Relaxed surfaces of Sr5Al2F16 (Ccce)

Miller indices refer to the conventional cell with roughly a = 7.4 Å, b = 12.5 Å, c = 14.1 Å. A slab's termination, or an adsorbate's site, needn't be the most stable one. Unless it was free, the lattice is the bulk crystal's, which may come from another functional.

A (133) slab (16 Al, 128 F and 40 Sr atoms), relaxed in r2SCAN+rVV10 with the first 66 atoms held:
184
Lattice="12.7378 0 0 6.0852 17.7256 0 0 0 26.7033" pbc="T T F"
F 12.907 11.029 11.209
F 5.295 13.05 11.306
Sr 14.07 6.476 11.496
Al 13.975 12.42 11.523
Sr 17.113 15.339 11.496
Sr 10.933 3.65 11.595
F 14.802 16.454 11.655
Sr 7.796 1.116 11.921
F 7.883 4.911 11.869
Sr 10.838 9.979 11.921
F 15.14 13.739 11.914
F 9.579 15.081 11.928
F 10.751 6.184 11.973
Sr 7.701 7.445 12.247
F 9.917 12.367 12.187
Sr 4.564 4.618 12.346
Sr 7.606 13.481 12.346
Al 10.744 16.4 12.319
F 6.686 15.77 12.536
F 5.727 0.065 12.633
F 4.513 8.916 12.649
F 13.982 4.229 12.748
F 12.811 13.126 12.703
F 3.239 2.567 12.805
F 14.759 11.414 12.825
Al 1.427 2.448 12.954
Sr 4.469 11.403 13.025
F 1.47 0.675 13.132
F 12.352 2.333 13.106
F 6.246 2.816 13.074
F 8.77 9.551 13.116
F 6.917 11.211 13.086
F 9.345 2.656 13.281
F 3.015 6.22 13.423
F 6.113 6.06 13.629
F 12.745 6.543 13.597
F 10.89 8.2 13.572
F 11.527 15.39 13.617
F 9.675 17.051 13.587
Al 10.933 6.428 13.75
Sr 13.975 15.198 13.678
F 9.121 6.309 13.899
F 16.423 15.187 13.879
F 11.115 4.647 13.955
F 5.634 13.475 14
F 6.632 8.81 14.07
F 13.932 17.686 14.054
F 11.759 10.831 14.167
Sr 7.796 4.257 14.357
Al 7.701 10.201 14.384
Sr 10.838 13.12 14.357
Sr 4.658 1.431 14.456
F 8.527 14.235 14.516
F 1.609 2.692 14.73
F 4.476 3.965 14.835
Sr 4.564 7.76 14.782
F 8.866 11.52 14.775
F 16.043 12.863 14.79
Sr 7.606 16.623 14.782
F 3.643 10.148 15.049
Sr 14.165 5.226 15.108
Sr 11.027 2.399 15.207
Sr 14.07 11.262 15.207
Al 17.207 14.181 15.18
F 13.149 13.551 15.397
F 5.538 15.572 15.494
F 9.142 10.703 7.222
F 6.091 1.106 7.289
F 2.819 4.401 7.635
F 6.449 13.882 7.673
F 10.394 1.674 7.914
F 12.249 10.106 7.931
F 15.774 10.771 7.86
F 11.011 12.309 8.043
Al 10.615 10.608 8.097
Sr 8.044 1.908 8.262
F 7.535 4.33 8.294
F 10.184 8.785 8.255
F 8.59 15.761 8.471
F 11.713 15.431 8.599
F 12.473 0.121 8.701
Sr 10.749 17.622 8.664
Sr 3.957 6.016 8.811
Al 7.442 14.561 8.8
F 2.599 1.146 9.003
Sr 7.814 9.487 9.047
F 6.592 11.354 9.012
Sr 4.403 12.26 9.033
F 15.849 17.28 9.047
Sr 1.39 3.275 9.06
F 14.551 7.072 9.099
F 4.336 8.405 9.126
Sr 14.279 9.616 9.21
Al 10.999 0.823 9.374
F 16.149 14.471 9.427
Sr 14.02 15.662 9.539
Sr 10.707 6.813 9.627
F 6.95 0.228 9.729
F 11.962 2.333 9.778
F 7.88 6.505 9.789
F 10.024 10.837 9.75
F 8.349 13.498 9.784
F 9.479 4.602 9.888
Al 7.643 4.724 10.03
F 6.461 15.306 9.967
F 12.483 5.08 10.135
Sr 10.846 13.653 10.093
F 5.855 4.939 10.172
F 13.209 13.419 10.215
F 15.069 11.765 10.291
F 9.687 1.674 10.402
F 7.413 2.967 10.358
F 2.844 4.705 10.509
F 12.338 8.244 10.636
F 4.459 10.428 10.714
Sr 7.388 17.562 10.707
F 9.307 8.453 10.758
F 6.267 8.667 10.761
Al 4.429 8.667 10.897
F 9.917 17.319 10.977
F 17.62 17.721 10.957
F 4.432 6.877 11.133
F 15.359 8.634 11.113
F 1.34 2.22 11.204
F 11.948 15.674 11.199
F 11.02 6.656 15.5
F 6.496 10.928 15.504
F 9.738 0.242 15.591
F 7.927 1.999 15.57
F 13.563 8.88 15.747
F 8.527 9.282 15.727
Al 7.931 0.209 15.806
F 6.092 0.208 15.942
F 3.053 0.423 15.945
Sr 11.056 9.039 15.996
F 13.986 16.173 15.989
F 12.759 0.632 16.067
F 9.515 4.171 16.194
F 4.947 5.908 16.345
F 2.673 7.201 16.301
F 16.114 14.836 16.412
F 6.505 3.937 16.532
F 5.236 13.182 16.488
F 12.614 3.796 16.568
Sr 7.599 12.948 16.61
Al 4.717 4.151 16.673
F 11.984 11.296 16.736
F 2.88 4.273 16.815
F 4.479 2.371 16.914
F 13.136 6.543 16.926
F 10.096 13.103 16.92
F 5.409 8.647 16.975
F 8.42 15.765 16.953
Sr 1.653 2.062 17.077
Sr 4.425 10.939 17.164
Al 14.098 8.052 17.329
F 15.033 12.131 17.276
Sr 16.903 16.985 17.493
F 8.024 0.471 17.577
F 10.547 1.804 17.604
Sr 10.97 5.6 17.643
F 9.76 7.73 17.7
F 15.333 9.321 17.656
Sr 14.041 14.341 17.67
F 11.853 15.247 17.691
Sr 10.631 17.114 17.657
Sr 8.402 2.86 17.893
Al 11.003 12.04 17.903
F 12.624 8.754 18.003
Sr 7.695 8.979 18.039
F 6.731 11.17 18.104
F 9.854 10.84 18.232
F 2.175 0.091 18.448
F 4.824 4.546 18.41
Sr 4.316 6.968 18.441
Al 7.83 15.993 18.607
F 7.434 14.293 18.66
F 14.704 7.202 18.789
F 15.409 15.831 18.843
F 6.196 16.495 18.772
F 11.996 12.72 19.03
F 9.54 4.474 19.069
F 6.269 7.77 19.414
F 9.302 15.899 19.481

A (132) slab (16 Al, 128 F and 40 Sr atoms), relaxed in r2SCAN+rVV10 with the first 71 atoms held:
184
Lattice="12.7378 0 0 -0.1892 15.7684 0 0 0 27.9928" pbc="T T F"
Sr 10.838 4.984 11.679
F 11.908 13.993 11.698
Sr 1.332 1.462 11.896
F 7.519 4.674 12.145
Sr 4.375 13.709 12.114
F 2.064 14.834 12.068
F 4.426 8.728 12.234
F 5.295 11.424 12.343
F 9.289 6.754 12.447
F 9.513 3.049 12.502
F 6.281 7.103 12.56
F 0.169 9.419 12.614
F 9.579 13.534 12.586
Al 7.701 2.959 12.67
F 12.521 3.343 12.722
F 12.388 6.634 12.679
Al 4.469 7.018 12.731
Al 1.238 10.844 12.67
Al 10.744 14.902 12.731
F 12.001 0.558 12.787
F 5.889 2.874 12.841
F 2.402 12.211 12.815
F 2.657 6.928 12.899
F 2.882 3.223 12.954
F 6.686 14.322 13.058
F 7.744 1.249 13.167
F 4.652 5.304 13.256
F 9.917 10.912 13.333
Sr 7.606 12.036 13.287
Sr 10.838 8.515 13.505
Sr 1.332 4.994 13.722
F 0.073 11.752 13.703
F 9.864 0.004 13.86
F 2.021 10.09 14.133
F 1.384 0.713 14.204
F 10.751 4.793 14.245
F 11.527 14.144 14.191
Sr 10.933 2.232 14.332
Sr 7.701 6.083 14.285
Sr 4.469 10.116 14.332
Sr 1.238 13.967 14.285
F 7.883 3.522 14.373
F 4.513 7.602 14.413
F 6.917 9.938 14.427
F 3.686 13.992 14.484
F 8.77 8.311 14.757
Sr 4.564 3.321 14.895
F 5.634 12.33 14.915
Sr 7.606 15.568 15.113
Sr 10.838 12.046 15.33
F 8.527 13.171 15.284
F 1.244 3.011 15.361
F 10.89 7.066 15.45
F 11.759 9.761 15.559
F 3.239 1.386 15.718
F 3.015 5.091 15.663
F 0.007 5.44 15.776
F 6.632 7.756 15.83
F 3.305 11.872 15.802
Al 1.427 1.296 15.887
F 6.246 1.681 15.938
F 6.113 4.971 15.896
Al 10.933 5.355 15.947
Al 7.701 9.181 15.887
Al 4.469 13.239 15.947
F 8.866 10.548 16.032
F 5.538 14.664 16.004
F 12.352 1.211 16.058
F 9.121 5.265 16.115
F 9.345 1.56 16.17
F 0.411 12.659 16.275
F 5.825 7.777 6.95
F 9.414 4.137 7.207
F 12.064 0.728 7.29
F 0.794 3.948 7.731
F 10.775 7.891 7.831
Sr 6.868 9.709 7.802
F 2.226 13.843 7.848
Sr 11.098 5.518 7.95
F 4.703 10.819 7.945
F 6.857 12.556 7.875
Sr 1.385 1.447 7.968
F 3.709 1.019 8.086
Sr 4.513 13.333 8.231
Sr 4.453 6.719 8.53
Sr 7.875 3.193 8.741
F 8.824 11.215 8.708
F 5.726 15.574 8.733
F 0.828 6.253 8.842
Sr 10.672 15.343 8.927
F 8.901 1.041 8.996
F 2.982 4.72 9.049
F 8.767 8.34 9.154
F 11.708 13.222 9.182
F 11.579 9.9 9.267
F 5.547 2.297 9.366
Al 1.199 4.594 9.38
F 6.212 5.093 9.366
F 2.959 8.278 9.431
Al 10.492 8.597 9.441
F 8.69 13.814 9.378
Al 7.641 12.348 9.467
Al 4.647 0.724 9.591
F 5.965 8.267 9.608
F 9.295 5.132 9.745
F 0.51 0.21 9.817
F 12.13 4.397 9.765
F 6.575 10.923 9.809
F 1.364 2.912 9.921
F 3.548 14.954 9.868
Sr 1.24 13.653 10.021
F 11.272 7.169 10.145
F 3.446 12.394 10.184
Sr 4.336 10.157 10.307
F 6.333 13.39 10.273
F 3.438 1.659 10.565
Sr 7.589 6.723 10.613
Sr 10.775 11.77 10.928
Sr 7.557 15.593 10.942
F 7.621 2.429 10.975
F 4.357 6.373 11.03
Sr 1.201 7.735 10.989
F 8.371 11.96 11.046
Sr 4.483 3.842 11.079
F 1.49 5.201 11.061
F 10.114 9.204 11.084
F 5.445 0.335 11.186
F 0.463 11.587 11.215
F 9.976 15.652 11.262
F 2.278 9.93 11.551
F 1.257 15.37 16.417
F 11.154 3.66 16.504
Sr 1.323 10.418 16.496
F 3.598 9.224 16.574
Sr 4.582 6.863 16.825
Sr 7.782 3.281 17.043
F 6.575 10.063 16.96
F 3.398 14.108 17.069
F 0.581 8.18 17.262
F 8.493 8.35 17.289
F 4.161 3.199 17.389
Sr 1.435 4.422 17.447
F 5.269 12.463 17.393
F 8.045 14.751 17.352
Sr 10.876 8.519 17.537
F 1.598 1.953 17.573
F 11.148 5.994 17.617
Sr 4.783 0.483 17.701
Sr 7.727 12.262 17.661
F 10.215 12.537 17.783
F 2.374 6.648 17.887
Sr 10.993 1.583 18.136
F 12.026 10.603 18.198
F 7.348 1.152 18.298
Sr 1.274 13.859 18.321
F 2.316 11.595 18.394
Sr 4.421 10.4 18.517
F 5.53 8.225 18.748
F 9.549 10.375 18.743
F 9.613 3.538 18.811
F 4.612 5.427 18.848
Al 1.133 7.543 18.808
F 6.256 3.6 18.963
Al 4.528 3.717 19.002
Al 7.725 15.346 18.963
Al 10.942 11.632 19.125
F 0.034 0.24 19.155
F 2.717 15.588 19.243
F 12.512 3.247 19.321
F 6.036 15.041 19.284
F 0.629 5.909 19.358
F 2.241 8.678 19.428
F 12.139 12.87 19.38
F 9.367 0.361 19.504
F 2.779 3.892 19.494
F 12.345 8.055 19.523
Sr 7.718 8.811 19.47
F 6.593 10.875 19.502
F 8.153 13.769 19.596
F 4.36 2.124 19.746
F 9.499 7.161 19.699
Sr 10.939 5.248 19.756
Sr 1.72 1.671 19.907
F 10.598 11.363 20.741

A (102) slab (20 Al, 160 F and 50 Sr atoms), relaxed in r2SCAN+rVV10:
230
Lattice="12.4509 0 0 0 20.3899 0 0 0 27.8408" pbc="T T F"
F 11.297 8.97 7.63
F 1.154 19.165 7.63
F 5.241 1.161 7.798
F 7.21 11.356 7.798
F 7.296 4.375 7.881
F 5.155 14.57 7.881
F 11.743 2.739 7.993
F 0.708 12.934 7.993
F 7.312 8.97 8.414
F 5.139 19.165 8.414
F 10.164 5.305 8.491
F 2.287 15.5 8.491
Sr 12.373 0.378 8.834
Sr 9.523 7.84 8.803
Sr 0.077 10.573 8.834
Sr 2.928 18.035 8.803
Al 6.08 0.143 8.935
Sr 3.39 2.296 8.924
Al 6.371 10.338 8.935
Sr 9.061 12.491 8.924
F 9.994 0.685 8.978
Sr 9.358 3.017 9.011
F 2.412 4.44 9.022
F 2.457 10.88 8.978
Sr 3.093 13.212 9.011
F 10.039 14.635 9.022
Sr 0.009 4.876 9.054
Sr 12.442 15.071 9.054
F 7.259 1.43 9.248
F 5.192 11.625 9.248
Al 6.56 4.967 9.298
Al 5.891 15.162 9.298
F 5.418 3.585 9.429
F 7.482 6.474 9.385
F 7.033 13.78 9.429
F 4.969 16.669 9.385
F 2.523 0.127 9.534
F 9.928 10.322 9.534
F 5.184 9.205 9.628
F 7.267 19.4 9.628
F 5.195 5.947 9.857
F 11.541 7.163 9.868
F 7.256 16.142 9.857
F 0.91 17.358 9.868
F 1.027 2.226 10.07
F 11.424 12.421 10.07
F 1.017 8.79 10.277
F 11.434 18.985 10.277
F 5.149 0.499 10.383
F 7.302 10.694 10.383
F 11.268 3.44 10.519
F 7.598 4.236 10.498
F 1.183 13.635 10.519
F 4.853 14.431 10.498
F 1.211 6.359 10.753
F 11.24 16.554 10.753
Sr 3.121 9.862 11.064
Sr 9.33 20.057 11.064
F 8.765 8.123 11.238
F 3.686 18.318 11.238
F 11.584 1.008 11.338
F 3.703 2.625 11.252
Sr 3.186 5.123 11.343
Al 0.064 7.628 11.276
Sr 6.314 7.698 11.309
F 0.867 11.203 11.338
F 8.748 12.82 11.252
Sr 9.265 15.318 11.343
Al 12.387 17.823 11.276
Sr 6.137 17.893 11.309
F 8.736 1.962 11.546
Al 0.029 2.546 11.545
F 3.715 12.157 11.546
Al 12.421 12.741 11.545
Sr 6.316 2.42 11.565
Sr 6.135 12.615 11.565
F 0.974 4.045 11.797
F 11.404 8.969 11.783
F 11.477 14.24 11.797
F 1.047 19.164 11.783
Sr 3.111 0.276 11.925
F 3.892 7.545 11.936
Sr 9.34 10.471 11.925
F 8.558 17.74 11.936
F 5.378 4.714 12.311
F 11.516 6.481 12.291
F 5.413 9.883 12.337
F 7.073 14.909 12.311
F 0.935 16.676 12.291
F 7.038 20.078 12.337
F 1.169 1.618 12.609
F 11.282 11.813 12.609
F 1.063 7.979 12.741
F 11.388 18.174 12.741
F 11.463 3.063 12.9
F 0.988 13.258 12.9
F 7.247 6.167 13.086
F 5.204 16.362 13.086
F 5.08 1.078 13.208
F 7.371 11.273 13.208
F 7.392 8.78 13.414
F 5.058 18.975 13.414
F 7.316 3.634 13.475
Sr 9.417 7.184 13.535
F 2.541 10.118 13.477
F 5.135 13.829 13.475
Sr 3.033 17.379 13.535
F 9.91 20.313 13.477
F 2.418 5.5 13.725
F 10.033 15.695 13.725
Sr 0.027 10.021 13.836
Sr 12.424 20.216 13.836
Sr 9.383 2.406 13.92
Al 6.198 4.955 13.896
Al 6.253 10.051 13.945
Sr 3.068 12.601 13.92
Al 6.253 15.15 13.896
Al 6.198 20.246 13.945
Sr 12.424 4.985 14.005
Sr 0.027 15.18 14.005
F 10.033 9.506 14.116
F 2.418 19.701 14.116
Sr 3.033 7.822 14.306
Sr 9.417 18.017 14.306
F 7.316 1.177 14.366
F 9.91 4.888 14.364
F 5.058 6.226 14.426
F 5.135 11.372 14.366
F 2.541 15.083 14.364
F 7.392 16.421 14.426
F 5.08 3.733 14.633
F 7.371 13.928 14.633
F 5.204 8.839 14.755
F 7.247 19.034 14.755
F 11.463 1.748 14.941
F 0.988 11.943 14.941
F 11.388 7.027 15.099
F 1.063 17.222 15.099
F 1.169 3.193 15.231
F 11.282 13.388 15.231
F 5.378 0.097 15.53
F 7.038 5.123 15.504
F 0.935 8.526 15.55
F 7.073 10.292 15.53
F 5.413 15.318 15.504
F 11.516 18.721 15.55
Sr 3.111 4.535 15.916
F 8.558 7.462 15.905
Sr 9.34 14.73 15.916
F 3.892 17.656 15.905
F 0.974 0.767 16.044
F 11.477 10.962 16.044
F 1.047 6.037 16.058
F 11.404 16.232 16.058
Al 0.029 2.265 16.296
Sr 6.316 2.392 16.276
F 8.736 2.849 16.294
Al 12.421 12.46 16.296
Sr 6.135 12.586 16.276
F 3.715 13.044 16.294
F 11.584 3.803 16.503
Sr 6.137 7.308 16.532
Sr 9.265 9.883 16.498
F 0.867 13.998 16.503
Sr 6.314 17.503 16.532
Sr 3.186 20.078 16.498
F 3.703 2.187 16.589
F 3.686 6.883 16.603
Al 12.387 7.379 16.565
F 8.748 12.381 16.589
F 8.765 17.078 16.603
Al 0.064 17.574 16.565
Sr 9.33 5.144 16.777
Sr 3.121 15.339 16.777
F 11.24 8.647 17.088
F 1.211 18.842 17.088
F 7.598 0.575 17.343
F 11.268 1.371 17.322
F 4.853 10.77 17.343
F 1.183 11.566 17.322
F 5.149 4.313 17.458
F 7.302 14.508 17.458
F 11.434 6.216 17.563
F 1.017 16.411 17.563
F 1.027 2.585 17.771
F 11.424 12.78 17.771
F 0.91 7.843 17.973
F 7.256 9.059 17.984
F 11.541 18.038 17.973
F 5.195 19.254 17.984
F 7.267 5.801 18.213
F 5.184 15.996 18.213
F 2.523 4.684 18.306
F 9.928 14.879 18.306
F 5.418 1.226 18.412
F 7.033 11.421 18.412
F 4.969 8.533 18.456
Al 5.891 10.04 18.543
F 7.482 18.728 18.456
Al 6.56 20.235 18.543
F 7.259 3.381 18.593
F 5.192 13.576 18.593
F 2.412 0.372 18.819
Sr 9.358 1.795 18.83
Sr 12.442 10.131 18.787
F 10.039 10.567 18.819
Sr 3.093 11.99 18.83
Sr 0.009 20.326 18.787
Sr 3.39 2.516 18.917
F 9.994 4.126 18.862
Al 6.08 4.668 18.906
Sr 9.061 12.711 18.917
F 2.457 14.321 18.862
Al 6.371 14.863 18.906
Sr 12.373 4.433 19.006
Sr 2.928 7.166 19.038
Sr 0.077 14.628 19.006
Sr 9.523 17.361 19.038
F 2.287 9.701 19.35
F 10.164 19.896 19.35
F 5.139 6.036 19.427
F 7.312 16.231 19.427
F 11.743 2.072 19.848
F 0.708 12.267 19.848
F 7.296 0.436 19.96
F 5.241 3.65 20.043
F 5.155 10.631 19.96
F 7.21 13.845 20.043
F 1.154 6.037 20.211
F 11.297 16.232 20.211

A (130) slab (12 Al, 96 F and 30 Sr atoms), relaxed in r2SCAN+rVV10 with the first 56 atoms held:
138
Lattice="12.7378 0 0 0 14.0072 0 0 0 26.96" pbc="T T F"
F 9.768 7.539 11.264
F 6.875 8.455 11.322
F 1.384 10.899 11.348
F 1.244 13.472 11.321
F 9.864 10.111 11.368
F 11.115 0.535 12.018
F 10.976 3.108 11.991
F 2.495 3.896 11.971
F 5.485 5.552 12.017
F 2.591 6.469 12.075
F 11.716 8.817 12.409
F 3.239 12.193 12.384
F 6.246 12.555 12.444
Sr 7.796 0.474 12.575
Sr 1.427 1.7 12.575
Al 1.427 5.187 12.575
Sr 7.796 6.53 12.575
Sr 1.427 8.703 12.575
Sr 7.796 10.505 12.575
Al 1.427 12.191 12.575
F 3.875 8.817 12.74
F 9.345 12.555 12.706
F 12.352 12.193 12.766
F 4.476 0.535 13.131
F 10.107 5.552 13.132
F 0.262 6.469 13.074
F 4.615 3.108 13.159
F 0.358 3.896 13.179
F 8.716 8.455 13.828
F 5.727 10.111 13.781
F 1.47 10.899 13.801
F 1.609 13.472 13.829
F 5.823 7.539 13.886
F 6.471 1.814 14.194
F 2.21 5.19 14.22
F 9.478 1.452 14.254
Al 4.658 1.817 14.385
Sr 11.027 3.502 14.385
Sr 4.658 5.304 14.385
Sr 11.027 7.477 14.385
Al 4.658 8.82 14.385
Sr 4.658 12.308 14.385
Sr 11.027 13.533 14.385
F 12.577 1.452 14.516
F 2.846 1.814 14.576
F 7.107 5.19 14.551
F 3.494 7.539 14.885
F 0.601 8.455 14.943
F 7.708 13.472 14.942
F 3.59 10.111 14.989
F 7.847 10.899 14.969
F 4.841 0.535 15.639
F 4.702 3.108 15.612
F 8.959 3.896 15.592
F 11.948 5.552 15.638
F 9.055 6.469 15.696
F 7.201 11.093 7.716
F 8.242 13.612 7.723
F 1.279 8.516 7.753
F 8.512 3.868 8.17
F 8.38 6.433 8.263
Sr 7.797 1.556 8.95
F 5.246 8.799 8.924
Sr 7.593 8.989 8.899
F 9.385 11.585 8.897
Al 7.761 12.303 8.862
F 12.724 12.365 8.9
Al 7.604 5.091 9.024
Sr 1.494 10.505 8.982
F 6.178 13.223 9.014
Sr 1.097 0.34 9.139
F 6.367 3.756 9.15
Sr 1.443 6.702 9.133
F 2.831 12.691 9.125
F 10.03 8.763 9.162
F 11.116 0.584 9.488
F 10.906 3.195 9.542
F 6.339 6.182 9.542
F 3.463 5.533 9.575
F 12.074 10.001 10.113
F 12.064 7.43 10.215
F 7.262 11.12 10.211
F 2.342 8.528 10.301
F 8.338 13.449 10.255
F 3.047 1.468 10.417
F 0.093 1.967 10.629
F 8.406 5 10.597
Sr 10.834 12.301 10.621
Al 10.985 1.856 10.732
Sr 4.634 7.516 10.732
Al 10.901 8.808 10.69
Sr 4.581 13.468 10.733
F 6.122 1.478 10.809
Sr 4.562 3.617 10.763
Sr 10.879 5.279 10.845
F 9.176 1.818 10.874
F 0.61 5.18 10.919
F 5.475 8.828 16.041
Sr 7.944 8.728 16.115
F 9.647 12.19 16.086
Sr 1.504 0.539 16.227
Sr 1.451 6.491 16.228
Sr 1.523 10.39 16.197
Al 7.838 12.151 16.228
F 12.701 12.53 16.151
Sr 7.989 1.706 16.339
Al 7.922 5.199 16.27
F 5.993 12.04 16.331
F 10.417 9.007 16.363
F 3.038 12.539 16.543
F 10.485 0.558 16.705
F 11.561 2.887 16.749
F 3.743 5.479 16.659
F 6.759 6.578 16.745
F 6.749 4.006 16.846
F 12.484 7.826 17.418
F 2.622 8.474 17.385
F 7.917 10.812 17.418
F 7.707 13.423 17.472
F 3.254 1.316 17.835
F 8.793 5.244 17.798
Sr 4.642 7.305 17.827
F 12.456 10.252 17.81
Sr 4.988 13.667 17.821
F 12.645 0.784 17.946
Al 11.219 8.916 17.936
Sr 4.591 3.502 17.978
F 0.839 5.208 18.036
Sr 11.026 12.451 18.01
F 6.099 1.642 18.06
Al 11.062 1.705 18.098
F 9.438 2.422 18.063
Sr 11.23 5.019 18.061
F 10.443 7.574 18.697
F 10.311 10.14 18.79
F 10.581 0.395 19.237
F 11.623 2.915 19.244
F 4.806 5.491 19.207

A (151) slab (20 Al, 160 F and 50 Sr atoms), relaxed in r2SCAN+rVV10 with the first 94 atoms held:
230
Lattice="15.8458 0 0 -7.1861 17.5161 0 0 0 28.4155" pbc="T T F"
F 6.779 6.14 11.929
Sr 2.1 11.819 11.88
Sr 10.023 11.819 11.88
F 3.911 0.326 11.963
F 7.955 0.769 12.084
F 8.873 14.113 12.065
Sr 4.1 3.848 12.18
Al 12.127 3.797 12.16
F 1.69 6.987 12.247
F 1.7 1.577 12.391
F 4.442 7.137 12.355
F 7.549 11.316 12.377
F 9.954 7.589 12.476
Sr -1.414 13.556 12.541
Sr 6.509 13.556 12.541
F 5.744 1.989 12.595
F -3.348 11.864 12.585
F 12.97 2.334 12.726
Sr 9.018 5.334 12.744
Al 0.992 5.385 12.764
F 6.629 8.462 12.808
F -1.208 16.103 12.821
F 12.141 8.88 13.018
F -0.953 9.064 13.037
F 7.881 3.178 13.051
F 10.633 3.362 13.07
F 0.299 3.781 13.28
Sr -2.091 6.909 13.343
Al 5.936 6.858 13.324
F 0.95 13.656 13.267
F 9.803 9.909 13.362
F 10.276 0.379 13.503
F 1.184 10.254 13.493
Sr 1.155 16.203 13.547
Sr 9.078 16.203 13.547
F 12.82 4.654 13.612
F 15.224 0.926 13.711
F 2.486 5.105 13.733
F 5.228 10.666 13.697
F 5.238 5.256 13.841
Sr 2.827 8.394 13.908
Al 10.647 8.446 13.928
F -1.027 11.473 14.004
F 6.714 15.646 14.023
F 3.017 11.917 14.125
Sr 4.827 0.424 14.208
Sr 12.75 0.424 14.208
F 0.149 6.103 14.159
F 7.375 6.447 14.29
F 10.243 12.261 14.256
F 3.677 2.718 14.392
F 11.419 6.891 14.412
Al -0.255 9.919 14.488
Sr 7.564 9.97 14.507
F 5.154 13.108 14.575
F 5.164 7.698 14.719
F 7.906 13.259 14.683
F -4.833 17.438 14.705
F -2.428 13.711 14.804
F 7.302 0.469 14.913
Sr 1.313 2.161 14.868
Sr 9.236 2.161 14.868
F 9.208 8.111 14.923
F 9.442 4.708 15.149
F 0.588 8.455 15.054
Sr -3.364 11.455 15.072
Al 4.456 11.506 15.092
F -5.753 14.584 15.136
F -0.241 15.002 15.346
F 11.345 9.3 15.378
F -1.749 9.484 15.398
F 2.511 15.186 15.365
F 11.6 2.261 15.594
F 3.763 9.902 15.607
Sr 1.373 13.03 15.671
Al 9.399 12.979 15.652
F -2.579 16.031 15.69
F -2.106 6.5 15.83
F 4.648 16.375 15.82
Sr 3.883 4.808 15.875
Sr 11.805 4.808 15.875
F 0.438 10.775 15.939
F 2.842 7.048 16.038
F 8.692 16.787 16.024
F 5.95 11.227 16.06
F 8.702 11.377 16.168
Sr 6.291 14.516 16.236
F 9.623 0.079 16.332
Al -1.735 14.567 16.255
F 1.519 4.251 16.351
F 13.667 0.522 16.453
Sr 0.368 6.545 16.535
Sr 8.291 6.545 16.535
F 3.612 12.224 16.487
F 6.058 12.729 7.917
F 8.515 13.303 8.075
F 7.956 4.826 8.217
F 0.504 14.112 8.324
F -4.635 14.862 8.548
F 2.731 15.315 8.627
F -2.167 15.001 8.775
F 11.893 5.863 8.896
Al 7.461 12.186 8.87
Sr -0.015 11.874 8.962
F 1.08 6.25 9.102
F -1.301 9.917 9.09
F 6.618 10.661 9.097
Sr 1.978 3.872 9.17
Sr 10 4.292 9.206
F 6.793 15.741 9.166
Sr 4.625 14.107 9.282
F -0.324 3.754 9.407
F 0.667 16.636 9.401
Al -3.432 14.1 9.546
F 4.604 16.949 9.539
F 3.341 0.001 9.571
Sr -1.402 5.829 9.589
Sr 6.361 5.87 9.612
F -2.487 12.604 9.585
Al 1.317 15.014 9.638
F 1.733 10.291 9.75
F 8.82 11.483 9.739
F 3.944 5.295 9.784
F 5.111 8.035 9.769
Sr 9.117 15.05 9.778
F 13.975 0.802 9.939
F 1.173 1.48 9.933
F 2.125 13.365 10.051
F 6.48 1.502 10.175
Sr 2.72 7.833 10.186
F 6.99 13.225 10.202
F 9.008 6.144 10.31
F -4.841 13.309 10.319
Sr 10.985 7.623 10.353
Sr -1.592 16.784 10.362
F 3.364 2.379 10.492
Al 6.121 16.778 10.473
F 11.239 9.925 10.589
F 8.709 2.783 10.667
F 11.39 2.891 10.703
F -0.069 14.596 10.742
Al 2.516 0.76 10.926
F -2.517 7.563 10.913
Sr 10.208 0.561 10.997
F 6.357 3.856 11.011
F 13.512 4.213 11.14
F -3.026 14.808 11.11
Sr -2.293 10.147 11.2
Sr 5.654 10.065 11.217
F 4.582 12.315 11.206
F 5.393 15.21 11.213
F 2.191 15.734 11.191
F -0.347 11.733 11.301
F -5.595 16.765 11.309
F 1.787 4.534 11.402
F 7.611 16.475 11.447
Sr -0.669 2.183 11.481
Al 7.164 2.323 11.563
F 11.265 5.311 11.597
F 12.445 0.041 11.843
F -0.438 5.827 11.772
F 3.341 9.572 11.811
F 5.132 0.807 16.572
F 7.05 8.792 16.605
F -5.017 12.537 16.643
F -0.873 13.053 16.819
Al 3.228 16.041 16.853
Sr -4.785 16.181 16.935
F 2.78 1.889 16.968
F 8.605 13.83 17.013
F 0.14 1.599 17.107
F 10.738 6.631 17.115
F 8.201 2.631 17.224
F 4.998 3.154 17.202
F 5.809 6.049 17.21
Sr -3.161 8.217 17.216
Sr 4.738 8.299 17.198
F 13.418 3.556 17.306
F -3.12 14.151 17.276
Sr 7.369 0.287 17.418
F 4.035 14.508 17.405
Al 15.062 0.088 17.489
F -2.937 10.802 17.503
F 10.461 3.768 17.674
F -0.998 15.473 17.712
F 1.682 15.581 17.749
F -0.847 8.439 17.827
Al 4.271 1.586 17.942
F 7.028 15.985 17.924
Sr 11.983 1.58 18.053
F -0.613 5.055 18.096
Sr -0.594 10.741 18.063
F 1.384 12.22 18.105
F 3.402 5.139 18.213
Sr 7.672 10.532 18.229
F 3.912 16.862 18.241
F 8.267 5 18.364
F 3.602 0.046 18.477
F -6.627 16.884 18.483
Sr 1.275 3.314 18.637
F 5.28 10.329 18.647
F 6.447 13.069 18.631
F 1.572 6.881 18.677
F 8.659 8.074 18.666
F 14.236 0.847 18.844
Al 9.075 3.35 18.778
F 12.878 5.76 18.831
Sr -4.052 12.535 18.827
Sr 4.031 12.495 18.803
F 5.788 1.415 18.877
Al 13.824 4.264 18.869
F 9.725 1.728 19.015
F -5.13 14.61 19.009
Sr 5.766 4.257 19.133
F 3.599 2.623 19.25
Sr 0.391 14.072 19.209
Sr 8.413 14.493 19.246
F 3.774 7.703 19.319
F 11.693 8.447 19.325
F 9.311 12.114 19.313
Al 2.93 6.178 19.546
Sr 10.407 6.49 19.454
F -1.501 12.501 19.519
F 12.559 3.363 19.641
F 7.661 3.049 19.789
F -0.819 3.503 19.868
F 9.888 4.252 20.092
F 2.436 13.538 20.198
F 1.877 5.061 20.34
F 4.334 5.636 20.498
